Relaxed structures from a DFT study of Cl on O's site in amorphous In-Zn oxide (In:Zn = 5:1)

They can include metastable forms and reference structures, such as a clean host or a free molecule. Learned potentials proposed many of the starting structures, and made any amorphous part.

A periodic cell (In60O102Zn12), relaxed in r2SCAN:
174
Lattice="13.2382 0 0 0 13.2382 0 0 0 13.2382" pbc="T T T"
O 3.902 11.748 0.004
O 7.351 2.015 0.193
In 13.108 12.203 0.248
In 11.122 1.704 0.299
Zn 7.298 8.016 0.304
In 9.476 10.483 0.485
Zn 7.934 0.147 0.587
O 5.858 6.672 0.588
O 12.472 8.445 0.575
In 5.342 1.911 0.726
In 5.765 10.987 0.73
O 1.993 8.533 0.75
In 2.554 10.503 0.943
O 10.257 3.447 1.015
O 10.791 6.146 0.991
In 3.969 7.592 0.962
O 1.322 3.409 1.113
O 11.252 11.408 1.067
O 6.068 13.021 1.279
In 3.276 4.243 1.365
O 2.597 6.113 1.526
O 12.456 0.702 1.589
O 9.5 0.775 1.59
In 0.687 7.072 1.57
In 1.369 1.436 1.686
O 4.431 9.666 1.656
O 7.717 10.805 1.68
O 7.933 4.772 1.752
O 0.798 11.096 1.866
O 3.603 2.195 1.953
In 8.4 2.733 2.12
Zn 9.707 7.246 2.123
O 10.094 9.182 2.147
In 12.152 9.748 2.19
O 7.807 7.764 2.284
In 11.219 4.589 2.522
O 13.113 5.491 2.517
In 6.487 6.045 2.573
In 10.929 12.827 2.7
O 6.388 2.091 2.816
O 4.798 7.389 3.044
O 4.606 4.716 3.181
In 8.296 9.605 3.304
In 6.066 13.229 3.337
O 1.555 0.352 3.408
O 12.963 8.194 3.437
O 12.524 3.227 3.671
O 9.725 3.388 3.721
O 10.252 6.149 3.717
O 12.13 11.352 3.673
In 4.584 9.376 3.785
In 4.431 2.759 3.864
O 2.501 9.87 3.922
In 1.034 11.559 3.945
In 0.765 4.618 4.17
O 4.976 11.457 4.16
O 10.218 0.507 4.381
O 9.479 10.924 4.411
O 4.533 0.81 4.577
In 3.992 6.209 4.614
O 1.934 6.419 4.65
O 6.68 9.42 4.605
O 2.306 3.208 4.727
Zn 11.709 7.04 4.675
O 6.89 5.871 4.769
In 1.269 8.484 4.845
In 11.185 2.247 4.863
In 8.904 4.951 4.883
O 7.186 13.07 5.099
In 1.442 1.242 5.312
In 11.309 10.271 5.32
Zn 3.711 12.416 5.379
Zn 6.571 7.686 5.618
O 4.522 8.05 5.623
O 0.188 10.165 5.606
O 12.857 5.717 5.675
O 1.875 12.322 5.746
In 9.214 12.55 5.714
O 12.711 1.086 5.787
O 10.833 8.349 5.796
O 5.031 3.126 5.935
O 7.906 3.303 5.883
In 6.308 11.124 5.868
Zn 6.409 4.473 6.242
In 5.83 1.164 6.272
O 9.894 5.406 6.639
O 3.625 5.558 6.715
O 10.952 2.816 6.918
In 3.14 3.482 6.887
O 1.676 8.192 6.928
O 11.148 11.713 6.887
O 4.987 12.509 6.926
O 2.771 1.454 6.978
In 1.472 6.15 6.96
O 7.828 7.915 6.979
O 8.048 11.293 7.077
In 11.827 4.724 7.243
O 1.09 4.111 7.309
In 0.809 11.151 7.312
O 9.531 0.614 7.399
In 9.811 7.354 7.415
In 3.654 8.781 7.438
O 5.477 9.893 7.502
In 11.754 0.685 7.606
In 8.849 2.644 7.56
O 6.924 1.351 7.973
O 6.485 5.146 7.997
O 11.795 6.735 8.187
In 7.521 9.502 8.242
O 0.347 12.977 8.206
O 2.646 10.622 8.264
In 8.051 12.847 8.619
In 2.267 0.539 8.743
In 4.659 5.679 8.75
In 10.939 10.65 8.678
O 9.654 9.069 8.765
O 12.906 10.019 8.825
In 4.734 11.453 8.85
O 3.454 3.956 9.078
O 4.036 7.618 9.088
O 12.249 4.207 9.3
O 1.256 6.26 9.268
In 13.024 7.96 9.324
In 1.179 4.063 9.434
O 9.236 6.391 9.425
O 8.941 3.363 9.51
O 6.772 11.376 9.487
Zn 5.805 1.236 9.64
O 4.204 0.129 9.657
O 11.491 1.157 9.673
O 9.606 11.812 9.691
In 7.614 5.144 9.754
O 1.49 2.049 9.996
Zn 11.112 5.866 9.967
O 7.222 8.733 10.173
O 5.905 2.997 10.39
In 2.068 10.445 10.407
O 7.706 0.602 10.472
In 10.918 3.088 10.515
O 4.162 10.238 10.517
O 1.711 12.569 10.462
O 5.8 6.078 10.579
In 9.316 8.012 10.777
In 5.207 8.323 10.79
O 1.197 8.565 10.793
In 0.046 0.842 10.919
O 11.52 7.647 10.877
In 3.962 3.302 11.142
In 9.915 13.19 11.143
In 2.108 6.66 11.231
In 7.673 10.675 11.206
In 7.746 2.475 11.394
O 2.116 4.468 11.423
O 10.855 4.897 11.662
O 7.738 4.527 11.841
O 9.494 9.799 11.801
O 9.785 1.888 11.891
In 3.125 13.096 11.92
O 12.539 2.585 12.067
O 3.787 7.468 12.069
O 11.83 13.068 12.069
O 4.225 1.515 12.215
Zn 6.006 5.355 12.417
O 1.166 10.813 12.408
O 8.591 12.139 12.54
O 8.684 7.124 12.578
Zn 0.514 9.004 12.563
O 6.42 9.568 12.583
In 0.386 4.197 12.714
O 0.416 6.253 12.654
Zn 11.69 6.909 12.676
O 1.377 0.448 13.045
O 4.721 3.991 13.092
In 9.266 5.128 13.144

A periodic cell (ClIn60O101Zn12, charge +1), relaxed in r2SCAN:
174
Lattice="13.2382 0 0 0 13.2382 0 0 0 13.2382" pbc="T T T"
O 7.335 2.136 0.161
In 11.096 1.723 0.309
In 13.071 12.196 0.289
Zn 7.367 8.012 0.352
Zn 7.928 0.306 0.503
O 5.884 6.739 0.53
O 12.467 8.45 0.614
In 5.329 1.947 0.701
O 1.998 8.533 0.738
In 9.191 10.728 0.766
In 3.955 7.576 0.923
In 5.785 11.069 0.875
O 10.237 3.478 1.002
O 10.743 6.184 0.987
In 2.551 10.499 0.969
O 1.299 3.412 1.11
O 11.148 11.482 1.156
O 6.058 13.128 1.189
In 3.251 4.243 1.357
O 2.579 6.115 1.504
O 12.451 0.731 1.595
O 9.482 0.821 1.59
In 0.673 7.09 1.583
O 4.475 9.637 1.613
In 1.357 1.444 1.69
O 7.922 4.828 1.733
O 3.594 2.201 1.921
O 0.76 11.075 1.865
In 8.387 2.783 2.123
Zn 9.668 7.279 2.135
O 9.966 9.248 2.148
In 12.048 9.771 2.192
O 7.597 11.177 2.191
O 7.765 7.803 2.338
In 11.192 4.62 2.516
O 13.09 5.497 2.502
In 6.46 6.061 2.567
In 10.95 12.898 2.747
O 6.429 2.081 2.806
O 4.765 7.365 3.014
O 4.601 4.69 3.159
In 6.242 13.168 3.288
O 1.553 0.329 3.393
O 12.894 8.22 3.448
In 8.261 9.59 3.464
O 12.49 3.222 3.647
O 9.718 3.416 3.711
O 10.217 6.179 3.716
O 12.103 11.356 3.708
In 4.455 2.711 3.823
In 4.582 9.343 3.774
O 2.49 9.848 3.862
In 1.005 11.541 3.942
In 0.739 4.597 4.147
O 5.008 11.414 4.105
O 10.16 0.522 4.41
O 4.606 0.753 4.488
In 3.952 6.176 4.579
O 1.898 6.408 4.612
O 9.485 10.853 4.554
O 2.277 3.178 4.698
Zn 11.681 7.042 4.691
O 6.637 9.354 4.708
O 6.859 5.866 4.772
In 1.249 8.474 4.81
In 11.162 2.258 4.861
In 8.875 4.961 4.873
O 7.195 13.037 5.143
In 1.419 1.206 5.302
Zn 3.708 12.396 5.25
In 11.329 10.25 5.375
O 4.47 8.012 5.606
O 0.194 10.156 5.617
O 12.827 5.701 5.655
Zn 6.514 7.631 5.708
O 1.888 12.291 5.727
O 12.681 1.056 5.761
O 7.896 3.282 5.843
O 10.787 8.333 5.826
In 9.208 12.527 5.759
O 4.992 3.085 5.901
In 6.277 11.106 5.883
Zn 6.375 4.418 6.186
In 5.783 1.121 6.25
O 9.855 5.375 6.64
O 3.58 5.522 6.675
In 3.09 3.455 6.834
O 10.939 2.789 6.921
In 1.433 6.136 6.939
O 1.632 8.176 6.896
O 11.13 11.716 6.941
O 4.929 12.471 6.887
O 2.753 1.43 6.958
O 7.745 7.873 7.103
O 8.009 11.277 7.123
In 11.804 4.709 7.226
O 1.05 4.099 7.295
In 0.795 11.141 7.329
O 9.507 0.599 7.446
In 9.763 7.324 7.416
In 3.599 8.769 7.395
In 8.825 2.635 7.526
O 5.432 9.857 7.532
In 11.751 0.675 7.601
O 6.45 5.098 7.943
O 6.868 1.369 7.957
O 11.753 6.71 8.168
O 0.35 12.977 8.194
In 7.468 9.52 8.296
O 2.612 10.582 8.301
In 7.971 12.883 8.612
In 2.253 0.544 8.742
In 4.62 5.617 8.679
In 10.871 10.648 8.711
O 9.593 9.05 8.813
O 12.832 9.999 8.802
In 4.659 11.446 8.823
O 3.97 7.55 9.002
O 3.411 3.927 9.058
O 12.22 4.166 9.282
O 1.211 6.256 9.256
In 12.984 7.945 9.308
In 1.149 4.055 9.42
O 9.191 6.343 9.395
O 8.916 3.316 9.496
O 6.681 11.407 9.463
O 4.183 0.123 9.639
Zn 5.753 1.263 9.642
O 11.473 1.09 9.694
In 7.571 5.084 9.693
O 9.446 11.749 9.76
Zn 11.089 5.808 9.946
O 1.47 2.043 9.997
O 5.883 3.046 10.361
O 7.222 8.89 10.361
O 7.604 0.578 10.501
In 10.907 3.057 10.511
O 5.795 6.108 10.507
O 4.188 10.173 10.526
In 2.076 10.427 10.456
O 1.727 12.554 10.471
In 5.129 8.221 10.636
In 9.27 7.96 10.712
O 11.489 7.544 10.838
O 1.146 8.567 10.801
In 0.08 0.836 10.977
In 3.923 3.315 11.128
In 10 13.205 11.089
In 2.043 6.653 11.233
In 7.65 10.904 11.18
In 7.731 2.494 11.353
O 2.067 4.468 11.412
O 10.822 4.854 11.65
O 7.721 4.571 11.802
O 9.758 1.865 11.881
Cl 10.419 9.956 11.884
In 3.125 13.092 11.949
O 3.768 7.441 12.023
O 12.519 2.579 12.072
O 11.845 13.068 12.093
O 4.217 1.528 12.185
Zn 5.987 5.381 12.378
O 1.165 10.821 12.433
O 8.635 12.21 12.547
O 8.743 7.203 12.551
Zn 0.491 9.021 12.585
In 0.345 4.207 12.723
O 0.378 6.262 12.665
Zn 11.663 6.949 12.685
O 7.184 9.922 13.012
O 1.364 0.438 13.05
O 4.692 4.034 13.061
In 9.255 5.141 13.115
O 3.926 11.706 13.234

A periodic cell (ClIn60O101Zn12, charge +1), relaxed in HSE06:
174
Lattice="13.2382 0 0 0 13.2382 0 0 0 13.2382" pbc="T T T"
O 7.321 2.111 0.153
In 11.084 1.749 0.313
Zn 7.361 8.016 0.347
In 13.074 12.2 0.283
Zn 7.93 0.289 0.525
O 5.871 6.743 0.536
O 12.489 8.438 0.625
In 5.324 1.935 0.695
O 2.005 8.532 0.764
In 9.211 10.727 0.757
In 3.953 7.576 0.915
In 5.784 11.062 0.874
O 10.225 3.488 1.013
O 10.725 6.176 0.98
In 2.552 10.496 0.971
O 1.328 3.396 1.113
O 11.163 11.479 1.153
O 6.052 13.112 1.216
In 3.27 4.239 1.373
O 2.587 6.103 1.458
O 12.436 0.744 1.575
O 9.488 0.828 1.591
In 0.684 7.071 1.582
O 4.473 9.643 1.618
In 1.352 1.44 1.701
O 7.891 4.827 1.713
O 3.617 2.206 1.934
O 0.774 11.09 1.862
In 8.374 2.798 2.118
Zn 9.675 7.282 2.142
O 9.978 9.254 2.145
O 7.627 11.152 2.145
In 12.057 9.764 2.19
O 7.772 7.812 2.336
In 11.184 4.629 2.52
O 13.095 5.491 2.506
In 6.467 6.082 2.57
In 10.967 12.906 2.731
O 6.428 2.083 2.801
O 4.762 7.366 3.011
O 4.582 4.694 3.183
In 6.205 13.193 3.3
O 1.511 0.346 3.405
In 8.267 9.607 3.446
O 12.903 8.226 3.452
O 12.449 3.263 3.684
O 9.689 3.418 3.71
O 10.226 6.175 3.715
O 12.106 11.348 3.695
In 4.459 2.72 3.833
In 4.581 9.345 3.77
O 2.493 9.853 3.878
In 1.002 11.541 3.94
O 5.009 11.416 4.106
In 0.721 4.606 4.17
O 10.201 0.503 4.41
O 4.599 0.765 4.495
In 3.941 6.193 4.578
O 1.896 6.413 4.602
O 9.48 10.842 4.568
O 2.251 3.179 4.71
Zn 11.674 7.045 4.713
O 6.642 9.373 4.684
O 6.879 5.864 4.763
In 1.25 8.482 4.806
In 11.137 2.267 4.875
In 8.884 4.964 4.883
O 7.191 13.037 5.125
In 1.403 1.207 5.317
Zn 3.705 12.394 5.258
In 11.336 10.264 5.371
O 4.484 8.018 5.596
O 0.198 10.165 5.619
O 12.843 5.71 5.686
Zn 6.535 7.643 5.685
O 1.877 12.296 5.714
In 9.202 12.528 5.742
O 12.676 1.109 5.798
O 10.813 8.357 5.846
O 4.995 3.066 5.91
O 7.921 3.31 5.88
In 6.28 11.108 5.873
Zn 6.379 4.411 6.201
In 5.777 1.104 6.256
O 9.886 5.436 6.606
O 3.588 5.511 6.664
In 3.087 3.454 6.828
O 10.914 2.823 6.915
In 1.451 6.144 6.941
O 1.672 8.169 6.867
O 11.124 11.709 6.94
O 4.934 12.462 6.875
O 2.719 1.442 6.972
O 7.762 7.906 7.083
O 7.999 11.288 7.118
In 11.788 4.731 7.236
O 1.078 4.125 7.311
In 0.804 11.128 7.333
O 9.518 0.591 7.427
In 9.768 7.352 7.416
In 3.619 8.77 7.386
In 8.827 2.612 7.541
O 5.437 9.871 7.526
In 11.755 0.662 7.605
O 6.881 1.336 7.941
O 6.445 5.087 7.964
O 11.742 6.722 8.192
O 0.355 12.955 8.194
In 7.466 9.527 8.289
O 2.612 10.573 8.302
In 7.999 12.871 8.612
In 4.62 5.603 8.681
In 10.872 10.639 8.696
In 2.247 0.545 8.754
O 9.583 9.06 8.822
O 12.816 9.976 8.785
In 4.67 11.443 8.822
O 4.012 7.543 8.966
O 3.42 3.926 9.067
O 12.219 4.17 9.278
O 1.208 6.268 9.274
In 12.967 7.943 9.338
In 1.15 4.061 9.415
O 9.168 6.351 9.386
O 8.911 3.318 9.492
O 6.695 11.415 9.473
O 4.184 0.115 9.598
Zn 5.768 1.243 9.629
O 11.472 1.103 9.683
In 7.57 5.083 9.702
O 9.482 11.755 9.757
Zn 11.067 5.812 9.949
O 1.436 2.042 9.982
O 7.208 8.887 10.341
O 5.879 3.006 10.383
O 7.652 0.586 10.481
In 10.905 3.059 10.504
O 5.787 6.096 10.511
O 4.189 10.157 10.503
In 2.094 10.427 10.461
O 1.74 12.558 10.488
In 5.121 8.206 10.622
In 9.25 7.95 10.705
O 1.146 8.575 10.804
O 11.473 7.544 10.851
In 0.058 0.844 10.959
In 3.934 3.305 11.132
In 9.999 13.199 11.1
In 2.029 6.649 11.242
In 7.649 10.885 11.18
In 7.737 2.485 11.355
O 2.075 4.459 11.398
O 10.774 4.839 11.629
O 7.716 4.554 11.799
O 9.773 1.858 11.879
Cl 10.38 9.935 11.892
O 3.751 7.449 12.01
In 3.095 13.088 11.989
O 12.519 2.587 12.081
O 11.863 13.044 12.063
O 4.184 1.519 12.196
Zn 5.986 5.372 12.388
O 1.182 10.823 12.438
O 8.72 7.191 12.533
O 8.63 12.197 12.541
Zn 0.513 9.026 12.599
In 0.396 4.177 12.722
O 0.378 6.228 12.663
Zn 11.671 6.939 12.693
O 7.141 9.921 12.987
O 1.36 0.432 13.084
O 4.684 4.018 13.063
In 9.243 5.144 13.107
O 3.924 11.698 13.236

A periodic cell (In60O102Zn12), relaxed in HSE06:
174
Lattice="13.2382 0 0 0 13.2382 0 0 0 13.2382" pbc="T T T"
O 3.894 11.728 0.004
O 7.34 2.005 0.183
In 13.109 12.207 0.24
In 11.113 1.73 0.298
Zn 7.291 8.012 0.302
In 9.479 10.503 0.481
Zn 7.934 0.145 0.601
O 5.846 6.671 0.593
O 12.496 8.427 0.591
In 5.34 1.907 0.721
O 2.001 8.527 0.767
In 5.754 10.984 0.751
O 10.246 3.456 1.025
O 10.773 6.138 0.987
In 3.967 7.588 0.951
In 2.55 10.496 0.952
O 1.353 3.391 1.116
O 11.26 11.409 1.06
O 6.062 13.009 1.294
In 3.296 4.238 1.384
O 2.606 6.101 1.485
O 12.444 0.716 1.567
O 9.507 0.782 1.588
In 0.699 7.055 1.573
In 1.37 1.432 1.701
O 7.906 4.775 1.731
O 4.425 9.662 1.662
O 7.725 10.81 1.671
O 0.802 11.103 1.863
O 3.626 2.198 1.964
In 8.39 2.75 2.115
Zn 9.709 7.253 2.127
O 10.093 9.195 2.13
In 12.151 9.741 2.184
O 7.809 7.774 2.287
In 11.212 4.6 2.525
O 13.12 5.482 2.519
In 6.494 6.062 2.576
In 10.954 12.845 2.684
O 6.395 2.084 2.807
O 4.794 7.384 3.042
O 4.592 4.712 3.205
In 6.064 -0.001 3.341
In 8.298 9.62 3.29
O 1.516 0.362 3.421
O 12.966 8.201 3.44
O 12.482 3.264 3.705
O 9.699 3.394 3.719
O 10.258 6.148 3.716
O 12.127 11.343 3.657
In 4.584 9.372 3.785
In 4.433 2.757 3.873
O 2.504 9.871 3.927
In 1.028 11.555 3.942
In 0.747 4.621 4.193
O 4.985 11.45 4.159
O 10.253 0.491 4.38
O 9.473 10.904 4.433
O 4.542 0.81 4.573
In 3.98 6.219 4.611
O 1.931 6.418 4.64
O 6.685 9.429 4.589
O 2.284 3.2 4.734
Zn 11.698 7.041 4.701
O 6.909 5.87 4.763
In 1.27 8.489 4.836
In 11.159 2.256 4.876
In 8.913 4.956 4.894
O 7.189 13.066 5.088
In 1.427 1.236 5.328
In 11.317 10.28 5.315
Zn 3.712 12.409 5.369
Zn 6.59 7.693 5.606
O 4.532 8.052 5.615
O 0.195 10.174 5.602
O 12.87 5.724 5.705
O 1.871 12.32 5.73
In 9.215 12.547 5.701
O 12.705 1.136 5.819
O 10.852 8.372 5.818
O 5.034 3.097 5.943
O 7.933 3.33 5.913
In 6.315 11.12 5.861
In 5.827 1.137 6.276
Zn 6.412 4.459 6.251
O 9.914 5.471 6.612
O 3.636 5.541 6.698
O 10.928 2.856 6.905
In 3.141 3.475 6.882
O 1.714 8.182 6.893
O 11.141 11.707 6.876
O 4.99 12.495 6.91
O 2.74 1.459 6.99
In 1.493 6.155 6.96
O 7.833 7.947 6.981
O 8.039 11.304 7.077
O 1.124 4.134 7.321
In 11.804 4.752 7.253
In 0.822 11.136 7.312
O 9.547 0.613 7.378
In 9.807 7.387 7.422
In 3.67 8.78 7.429
O 5.48 9.903 7.501
In 11.762 0.674 7.608
In 8.853 2.624 7.569
O 6.937 1.319 7.956
O 6.484 5.131 8.012
O 11.775 6.752 8.213
O 0.358 12.955 8.199
In 7.515 9.513 8.252
O 2.643 10.606 8.27
In 8.084 12.839 8.62
In 4.663 5.658 8.747
In 10.94 10.646 8.657
In 2.264 0.538 8.755
O 9.638 9.089 8.78
O 12.887 9.993 8.795
In 4.746 11.45 8.846
O 4.065 7.598 9.048
O 3.464 3.951 9.081
O 12.248 4.218 9.293
O 1.249 6.271 9.281
In 1.178 4.068 9.425
O 9.21 6.414 9.429
In 13.005 7.961 9.351
O 8.941 3.368 9.501
O 6.79 11.384 9.497
O 4.207 0.118 9.62
Zn 5.821 1.216 9.628
O 11.515 1.19 9.65
O 9.668 11.854 9.668
In 7.617 5.148 9.758
O 1.468 2.049 9.984
Zn 11.084 5.874 9.972
O 7.193 8.742 10.176
O 5.899 2.958 10.412
In 2.089 10.447 10.417
O 7.74 0.61 10.454
In 10.919 3.093 10.505
O 4.169 10.216 10.49
O 1.724 12.574 10.481
O 5.793 6.062 10.577
In 9.303 8.021 10.784
In 5.187 8.295 10.759
O 1.194 8.574 10.794
In 0.027 0.856 10.899
O 11.504 7.649 10.895
In 3.969 3.291 11.144
In 2.088 6.655 11.237
In 7.631 10.662 11.228
In 9.912 13.177 11.164
In 7.753 2.468 11.391
O 2.122 4.459 11.404
O 10.812 4.883 11.643
O 7.736 4.514 11.832
O 9.448 9.8 11.811
O 9.801 1.879 11.88
In 3.098 13.094 11.963
O 11.848 13.059 12.043
O 12.543 2.595 12.075
O 3.77 7.467 12.051
O 4.197 1.507 12.226
Zn 6.005 5.343 12.423
O 1.175 10.815 12.414
O 8.581 12.141 12.534
O 8.671 7.118 12.567
Zn 0.53 9.006 12.575
O 6.41 9.584 12.606
In 0.439 4.168 12.715
O 0.417 6.219 12.653
Zn 11.7 6.893 12.686
O 1.381 0.437 13.087
O 4.711 3.979 13.092
In 9.255 5.131 13.135

A periodic cell (ClIn60O101Zn12, charge -1), relaxed in r2SCAN:
174
Lattice="13.2382 0 0 0 13.2382 0 0 0 13.2382" pbc="T T T"
O 7.314 2.178 0.141
Zn 7.335 8.066 0.331
Zn 7.946 0.365 0.436
In 11.039 1.761 0.39
O 5.857 6.757 0.489
In 5.325 1.883 0.605
O 12.48 8.451 0.629
O 10.65 6.227 0.945
In 3.929 7.573 0.866
O 2.012 8.533 0.861
In 2.475 10.575 0.941
In 9.101 10.839 0.873
In 5.72 11.094 0.869
O 10.133 3.534 0.993
O 2.512 5.979 0.962
O 10.978 11.599 1.19
O 6.083 13.134 1.156
O 1.417 3.26 1.362
In 3.329 4.174 1.373
O 9.41 0.873 1.627
In 1.191 1.217 1.636
O 4.42 9.666 1.599
O 7.836 4.832 1.704
In 0.706 7.151 1.754
O 12.319 1.173 1.923
O 3.751 2.15 1.909
In 12.084 9.971 2.036
O 0.785 11.003 1.956
In 8.34 2.793 2.133
O 13.103 5.301 2.062
Zn 9.698 7.377 2.121
O 9.979 9.3 2.199
O 7.751 7.838 2.305
O 7.498 11.191 2.279
In 11.096 4.668 2.49
In 6.451 6.107 2.548
In 11.007 12.963 2.737
O 6.491 2.042 2.894
O 4.705 7.339 2.931
O 4.564 4.68 3.158
In 6.311 13.138 3.273
O 1.589 0.266 3.401
O 12.851 8.195 3.394
In 8.276 9.586 3.493
O 9.648 3.422 3.709
O 10.219 6.229 3.692
In 4.607 9.32 3.736
O 12.089 11.392 3.731
In 4.526 2.671 3.803
O 12.299 3.593 3.919
O 1.893 6.487 3.907
In 0.788 4.634 3.988
In 1.018 11.476 3.959
O 2.576 9.803 4.062
O 5.043 11.403 4.072
O 10.15 0.509 4.436
O 4.619 0.725 4.497
In 3.867 6.169 4.524
O 2.223 3.175 4.694
O 6.882 5.856 4.738
Zn 11.677 7.054 4.715
O 6.626 9.321 4.692
O 9.432 10.819 4.659
In 1.208 8.405 4.753
In 11.114 2.256 4.865
In 8.886 4.985 4.878
Zn 3.714 12.346 5.194
O 7.218 13.041 5.158
In 1.407 1.161 5.288
In 11.329 10.281 5.385
O 13.028 5.837 5.621
O 4.558 7.886 5.565
O 0.194 10.105 5.582
Zn 6.561 7.596 5.723
O 1.908 12.256 5.741
O 12.671 1.109 5.785
O 10.829 8.352 5.832
In 6.32 11.104 5.847
In 9.234 12.53 5.82
O 4.946 3.082 5.911
O 7.905 3.346 5.897
In 5.773 1.099 6.25
Zn 6.336 4.414 6.163
O 10.007 5.443 6.538
O 3.388 5.508 6.571
In 2.983 3.435 6.803
O 1.747 8.099 6.756
O 10.918 2.794 6.937
O 4.928 12.442 6.85
O 2.655 1.422 7
O 11.102 11.71 6.994
In 1.355 6.136 7.133
O 7.84 7.929 7.05
In 11.898 4.666 7.161
O 7.996 11.334 7.151
In 3.683 8.739 7.283
In 0.873 11.023 7.301
O 0.924 4.071 7.373
In 9.84 7.356 7.411
O 9.523 0.603 7.526
In 8.821 2.611 7.541
O 5.5 9.832 7.471
In 11.769 0.677 7.655
O 6.394 5.22 7.873
O 6.847 1.367 7.953
O 0.313 12.845 8.142
O 11.827 6.658 8.158
In 7.555 9.557 8.276
O 2.703 10.473 8.271
In 4.552 5.601 8.651
O 12.907 9.838 8.656
In 7.962 12.919 8.685
In 2.121 0.462 8.76
O 9.675 9.095 8.828
In 4.708 11.434 8.75
O 4 7.561 8.931
In 10.998 10.714 8.854
O 3.329 3.951 9.02
O 12.177 4.162 9.309
O 1.241 6.21 9.311
O 9.141 6.338 9.304
In 12.975 7.886 9.388
O 8.86 3.306 9.495
In 1.079 4.033 9.523
O 6.7 11.391 9.455
O 4.094 0.071 9.585
Zn 5.654 1.258 9.67
In 7.513 5.065 9.652
O 11.551 1.169 9.771
O 9.425 11.788 9.84
Zn 11.042 5.796 9.902
O 1.496 2.013 10.036
O 5.843 3.116 10.234
O 7.261 8.891 10.327
In 2.342 10.183 10.443
O 1.712 12.331 10.442
O 7.372 0.581 10.534
O 5.734 6.078 10.487
O 4.391 10.159 10.491
In 10.858 3.094 10.562
In 5.21 8.178 10.577
In 9.228 7.921 10.673
O 11.425 7.551 10.826
O 1.203 8.459 10.792
In 3.911 3.316 11.1
In 10.184 13.182 11.146
In 7.671 10.931 11.191
In 12.893 11.498 11.247
In 7.682 2.483 11.312
In 2.08 6.546 11.349
In 0.17 1.244 11.41
O 2.049 4.396 11.496
O 10.602 4.905 11.57
O 7.653 4.548 11.757
In 3.16 13.075 11.826
O 9.727 1.834 11.881
O 4.369 1.464 12.002
O 3.743 7.609 11.96
Cl 10.233 9.833 12.058
O 12.484 2.882 12.319
O 1.285 10.633 12.322
O 11.95 13.225 12.28
Zn 5.975 5.365 12.378
O 0.3 6.327 12.535
O 8.587 7.16 12.473
O 8.655 12.255 12.529
Zn 0.598 8.837 12.624
Zn 11.636 6.973 12.689
O 1.533 0.645 12.91
O 4.711 3.983 13.014
O 7.137 9.978 13.025
In 9.149 5.163 13.104
In 0.429 4.395 13.221
O 3.894 11.722 13.185
